Relaxed structures from a DFT study of the reaction O-Hf(NEtMe)3* + MeNH2 → O-Hf(NHMe)(NEtMe)2* + HNEtMe (co-reactant's ligand exchange; following O-H* + Hf(NEtMe)4 → O-Hf(NEtMe)3* + HNEtMe; the grafted Hf is bonded to one O and one OH of the surface) on α-cristobalite SiO2(101) with 4.9 single silanols per nm²

They can include metastable forms and reference structures, such as a clean host or a free molecule. Learned potentials proposed many of the starting structures, and made any amorphous part.

A slab (C7H35HfN3O64Si32), relaxed in r2SCAN+rVV10 with the first 40 atoms held:
142
Lattice="12.8567 0 0 -2.0524 12.6918 0 0 0 27.5" pbc="T T F"
H 7.08 2.814 6
H 3.353 5.987 6
H -0.375 9.16 6
H 8.755 12.333 6
H 1.73 0.184 6.474
H 10.859 3.357 6.474
H 7.132 6.53 6.474
H 3.405 9.703 6.474
O 5.86 1.102 7.332
O 2.133 4.275 7.332
O 11.262 7.448 7.332
O 7.535 10.621 7.332
Si 6.589 2.542 7.355
Si 2.862 5.715 7.355
Si -0.866 8.888 7.355
Si 8.264 12.061 7.355
Si 2.254 0.295 7.843
O 9.267 0.518 7.773
Si 11.383 3.467 7.843
O 5.539 3.691 7.773
Si 7.656 6.64 7.843
O 1.812 6.864 7.773
Si 3.929 9.813 7.843
O 10.941 10.037 7.773
O 0 2.816 7.898
O 9.129 5.989 7.898
O 5.402 9.162 7.898
O 1.675 12.335 7.898
Si 5.232 0.017 8.345
O 2.383 1.84 8.29
Si 1.505 3.19 8.345
O 11.512 5.013 8.29
Si 10.634 6.363 8.345
O 7.785 8.186 8.29
Si 6.907 9.536 8.345
O 4.058 11.358 8.29
O 7.806 2.577 8.414
O 4.078 5.75 8.414
O 0.351 8.923 8.414
O 9.481 12.096 8.414
Si 1.651 8.062 8.85
Si 9.107 1.72 8.853
O 10.407 2.677 8.864
Si 5.378 4.892 8.851
O 6.679 5.85 8.862
O 2.951 9.021 8.863
Si 10.78 11.237 8.853
O -0.775 12.194 8.863
O 5.227 0.666 9.821
O 1.519 3.835 9.821
O 10.658 7.011 9.821
O 6.908 10.189 9.824
O 5.203 4.313 10.349
O 1.469 7.446 10.331
O 10.582 10.661 10.348
O 8.94 1.148 10.359
O 9.19 5.363 11.235
O 5.445 8.55 11.249
Si 4.547 0.469 11.271
O 0.077 2.183 11.263
Si 0.854 3.607 11.267
Si 9.98 6.777 11.259
Si 6.247 9.954 11.272
O 1.711 11.748 11.282
O 3.565 1.701 11.607
O -0.174 4.814 11.587
O 8.962 7.986 11.586
O 5.237 11.164 11.64
Si 9.417 1.379 11.892
Si 5.672 4.55 11.881
Si 1.937 7.7 11.86
Si 11.077 10.865 11.88
O 3.404 7.087 12.146
O -0.316 10.238 12.107
O 10.88 0.77 12.178
O 7.14 3.935 12.153
O 5.806 6.125 12.218
O 2.064 9.274 12.158
O 9.523 2.946 12.255
O -1.661 12.432 12.251
O 5.748 0.512 12.366
Si 12.439 1.127 12.396
O 2.006 3.656 12.396
Si 8.686 4.321 12.376
O 11.133 6.796 12.395
Si 4.949 7.482 12.371
O 7.415 9.97 12.392
Si 1.231 10.645 12.384
Si -0.392 5.939 12.735
Si 8.739 9.104 12.738
Si 5.004 12.339 12.722
O 8.347 0.607 12.84
Si 3.334 2.808 12.784
O 4.615 3.805 12.844
O 0.875 6.939 12.821
O 10.012 10.093 12.83
O 8.923 5.002 13.84
O 5.184 8.136 13.846
O 1.523 11.207 13.843
O -0.159 1.782 13.867
H 0.762 1.778 14.17
O 3.013 2.132 14.203
H 9.835 4.97 14.163
O -0.734 5.222 14.159
H 6.101 8.13 14.157
O 8.384 8.376 14.153
O 4.615 11.699 14.191
H -0.307 4.379 14.344
H 8.76 7.502 14.307
H 5.013 10.865 14.473
H 3.756 1.648 14.716
H 2.603 8.581 14.746
H -1.044 10.556 15.119
H 5.771 1.302 15.192
H 1.985 0.149 15.385
H 10.577 11.783 15.438
Hf 2.466 11.63 15.538
N 4.937 0.986 15.681
C 2.343 8.405 15.792
H 2.18 7.333 15.914
C -1.424 11.255 15.867
H 1.396 8.91 16.008
C -0.333 12.243 16.266
H 4.382 8.351 16.467
N 3.674 10.325 16.539
H 4.595 2.897 16.559
C 3.457 8.9 16.699
H 11.074 10.681 16.723
C 4.708 1.847 16.849
N 0.883 11.616 16.781
H 1.328 0.265 17.009
H 5.746 10.306 17.003
H 4.952 11.88 17.161
H 3.789 1.536 17.346
C 4.81 10.803 17.304
H 5.52 1.786 17.582
H 3.216 8.67 17.75
H -0.015 10.193 18.081
C 0.711 11.017 18.087
H 1.662 10.617 18.441
H 4.685 10.626 18.382
H 0.357 11.755 18.821

A slab (C7H35HfN3O64Si32), relaxed in r2SCAN+rVV10 with the first 40 atoms held:
142
Lattice="12.8567 0 0 -2.0524 12.6918 0 0 0 27.5" pbc="T T F"
H 7.08 2.814 6
H 3.353 5.987 6
H -0.375 9.16 6
H 8.755 12.333 6
H 1.73 0.184 6.474
H 10.859 3.357 6.474
H 7.132 6.53 6.474
H 3.405 9.703 6.474
O 5.86 1.102 7.332
O 2.133 4.275 7.332
O 11.262 7.448 7.332
O 7.535 10.621 7.332
Si 6.589 2.542 7.355
Si 2.862 5.715 7.355
Si -0.866 8.888 7.355
Si 8.264 12.061 7.355
Si 2.254 0.295 7.843
O 9.267 0.518 7.773
Si 11.383 3.467 7.843
O 5.539 3.691 7.773
Si 7.656 6.64 7.843
O 1.812 6.864 7.773
Si 3.929 9.813 7.843
O 10.941 10.037 7.773
O 0 2.816 7.898
O 9.129 5.989 7.898
O 5.402 9.162 7.898
O 1.675 12.335 7.898
Si 5.232 0.017 8.345
O 2.383 1.84 8.29
Si 1.505 3.19 8.345
O 11.512 5.013 8.29
Si 10.634 6.363 8.345
O 7.785 8.186 8.29
Si 6.907 9.536 8.345
O 4.058 11.358 8.29
O 7.806 2.577 8.414
O 4.078 5.75 8.414
O 0.351 8.923 8.414
O 9.481 12.096 8.414
Si 9.107 1.72 8.853
O 10.407 2.677 8.864
Si 5.378 4.892 8.852
O 6.679 5.85 8.862
Si 1.65 8.062 8.85
O 2.951 9.021 8.863
Si 10.78 11.237 8.854
O -0.775 12.194 8.863
O 5.227 0.669 9.82
O 1.522 3.837 9.82
O 10.658 7.008 9.822
O 6.913 10.186 9.824
O 1.467 7.45 10.333
O 8.936 1.147 10.358
O 5.202 4.315 10.351
O 10.581 10.663 10.35
O 9.186 5.363 11.238
Si 4.548 0.466 11.269
O 0.075 2.181 11.25
Si 0.852 3.604 11.264
Si 9.981 6.775 11.261
O 5.451 8.544 11.253
Si 6.251 9.949 11.272
O 1.719 11.741 11.273
O 3.561 1.692 11.613
O -0.176 4.811 11.585
O 8.967 7.989 11.587
O 5.239 11.159 11.631
Si 9.415 1.377 11.89
Si 5.668 4.547 11.885
Si 1.935 7.699 11.864
Si 11.078 10.867 11.881
O 3.404 7.087 12.146
O -0.314 10.243 12.106
O 10.879 0.769 12.169
O 7.137 3.932 12.156
O 5.801 6.12 12.23
O 2.062 9.271 12.172
O 9.519 2.944 12.255
O -1.662 12.435 12.253
O 5.751 0.508 12.363
Si 12.437 1.13 12.389
O 2.002 3.65 12.395
Si 8.683 4.319 12.378
O 11.134 6.791 12.397
Si 4.947 7.48 12.376
O 7.418 9.971 12.393
Si 1.233 10.647 12.382
Si -0.392 5.932 12.736
Si 8.743 9.106 12.74
Si 5.006 12.331 12.715
O 8.348 0.601 12.838
Si 3.328 2.801 12.787
O 4.611 3.796 12.845
O 0.875 6.933 12.822
O 10.016 10.096 12.836
O 8.921 4.999 13.842
O 1.527 11.226 13.836
O -0.167 1.798 13.854
O 5.177 8.139 13.85
H 0.747 1.778 14.176
O 3.005 2.127 14.209
H 9.833 4.966 14.165
O -0.732 5.211 14.158
H 6.092 8.129 14.165
O 8.389 8.375 14.155
O 4.613 11.683 14.179
H -0.312 4.362 14.335
H 8.765 7.501 14.307
H 5.002 10.843 14.453
H 3.763 1.669 14.725
H 2.553 8.616 14.804
H 5.796 1.332 15.056
H -0.347 12.383 15.172
Hf 2.462 11.695 15.519
N 5.005 1.037 15.622
C 2.295 8.47 15.856
H 2.121 7.404 16.005
H 1.355 8.992 16.061
C -0.426 12.23 16.254
H -1.18 11.44 16.398
H 0.144 1.088 16.511
H 4.698 2.948 16.517
H 4.336 8.417 16.526
N 3.642 10.397 16.56
H 1.811 1.655 16.684
C 3.414 8.976 16.748
C 4.91 1.91 16.799
N 0.862 11.752 16.752
C 1.131 0.829 16.9
H 5.713 10.366 17.023
H 4.938 11.952 17.143
C 4.784 10.881 17.313
H 4.097 1.563 17.436
H 5.829 1.906 17.395
H 3.175 8.768 17.805
H 1.043 0.731 17.983
C 0.782 11.256 18.112
H -0.018 10.507 18.212
H 4.658 10.732 18.395
H 1.725 10.788 18.396
H 0.574 12.05 18.841

A slab (C7H35HfN3O64Si32), relaxed in r2SCAN+rVV10 with the first 40 atoms held:
142
Lattice="12.8567 0 0 -2.0524 12.6918 0 0 0 27.5" pbc="T T F"
H 7.08 2.814 6
H 3.353 5.987 6
H -0.375 9.16 6
H 8.755 12.333 6
H 1.73 0.184 6.474
H 10.859 3.357 6.474
H 7.132 6.53 6.474
H 3.405 9.703 6.474
O 5.86 1.102 7.332
O 2.133 4.275 7.332
O 11.262 7.448 7.332
O 7.535 10.621 7.332
Si 6.589 2.542 7.355
Si 2.862 5.715 7.355
Si -0.866 8.888 7.355
Si 8.264 12.061 7.355
Si 2.254 0.294 7.843
O 9.266 0.518 7.774
Si 11.383 3.467 7.843
O 5.539 3.691 7.774
Si 7.656 6.64 7.843
O 1.812 6.864 7.774
Si 3.929 9.813 7.843
O 10.942 10.037 7.774
O 0 2.816 7.898
O 9.129 5.989 7.898
O 5.402 9.162 7.898
O 1.675 12.335 7.898
Si 5.232 0.017 8.345
O 2.383 1.84 8.29
Si 1.505 3.19 8.345
O 11.512 5.013 8.29
Si 10.634 6.363 8.345
O 7.785 8.186 8.29
Si 6.907 9.536 8.345
O 4.058 11.358 8.29
O 7.806 2.577 8.414
O 4.078 5.75 8.414
O 0.351 8.923 8.414
O 9.48 12.096 8.414
Si 1.651 8.063 8.85
Si 9.108 1.719 8.853
O 10.407 2.677 8.864
Si 5.378 4.892 8.852
O 6.679 5.85 8.863
O 2.951 9.021 8.863
Si 10.78 11.238 8.853
O -0.776 12.194 8.863
O 5.229 0.668 9.821
O 1.519 3.835 9.822
O 10.654 7.011 9.822
O 6.908 10.19 9.823
O 1.472 7.446 10.331
O 10.582 10.66 10.347
O 8.942 1.142 10.357
O 5.203 4.315 10.35
O 9.181 5.372 11.244
O 5.442 8.554 11.249
Si 4.545 0.473 11.269
O 0.066 2.193 11.265
Si 0.85 3.612 11.267
Si 9.976 6.783 11.262
Si 6.244 9.958 11.27
O 1.705 11.755 11.278
O 3.564 1.707 11.602
O -0.171 4.825 11.585
O 8.963 7.996 11.59
O 5.234 11.17 11.634
Si 9.416 1.379 11.89
Si 5.67 4.554 11.883
Si 1.937 7.706 11.86
Si 11.077 10.871 11.877
O -0.318 10.242 12.11
O 10.877 0.771 12.185
O 9.52 2.949 12.242
O 7.136 3.937 12.16
O 5.802 6.128 12.219
O 3.403 7.095 12.156
O 2.063 9.281 12.151
O -1.66 12.44 12.239
O 5.744 0.513 12.367
Si 12.437 1.132 12.397
O 2.001 3.656 12.398
Si 8.683 4.321 12.38
O 11.13 6.801 12.396
Si 4.949 7.488 12.375
O 7.411 9.978 12.391
Si 1.229 10.65 12.381
Si -0.393 5.947 12.735
Si 8.737 9.118 12.739
Si 5.001 12.341 12.719
O 8.343 0.611 12.837
Si 3.332 2.81 12.782
O 4.61 3.809 12.844
O 0.872 6.95 12.821
O 10.009 10.107 12.83
O 8.926 4.985 13.849
O 5.19 8.145 13.848
O 1.527 11.212 13.839
O -0.156 1.777 13.87
H 0.767 1.777 14.167
O 3.012 2.129 14.201
H 9.84 4.957 14.165
O -0.733 5.23 14.159
H 6.107 8.138 14.155
O 8.378 8.4 14.159
O 4.616 11.696 14.187
H 8.796 7.554 14.349
H -0.289 4.399 14.355
H 5.015 10.861 14.464
H 3.756 1.648 14.711
H 2.577 8.595 14.74
H -1.023 10.519 15.117
H 5.781 1.301 15.187
H 1.969 0.129 15.368
H 10.58 11.729 15.421
Hf 2.473 11.629 15.534
N 4.95 0.982 15.678
C 2.329 8.405 15.787
H 2.171 7.331 15.895
C -1.416 11.219 15.858
H 1.383 8.905 16.018
C -0.34 12.225 16.252
H 4.371 8.339 16.446
N 3.676 10.317 16.534
H 4.612 2.892 16.559
C 3.45 8.892 16.687
H 11.087 10.646 16.716
C 4.722 1.842 16.848
N 0.884 11.619 16.772
H 1.309 0.245 16.99
H 5.75 10.274 16.984
H 4.975 11.857 17.151
H 3.801 1.532 17.343
C 4.822 10.782 17.291
H 5.533 1.778 17.581
H 3.215 8.658 17.739
H -0.001 10.219 18.105
C 0.725 11.042 18.089
H 1.68 10.647 18.44
H 4.701 10.603 18.37
H 0.379 11.793 18.814
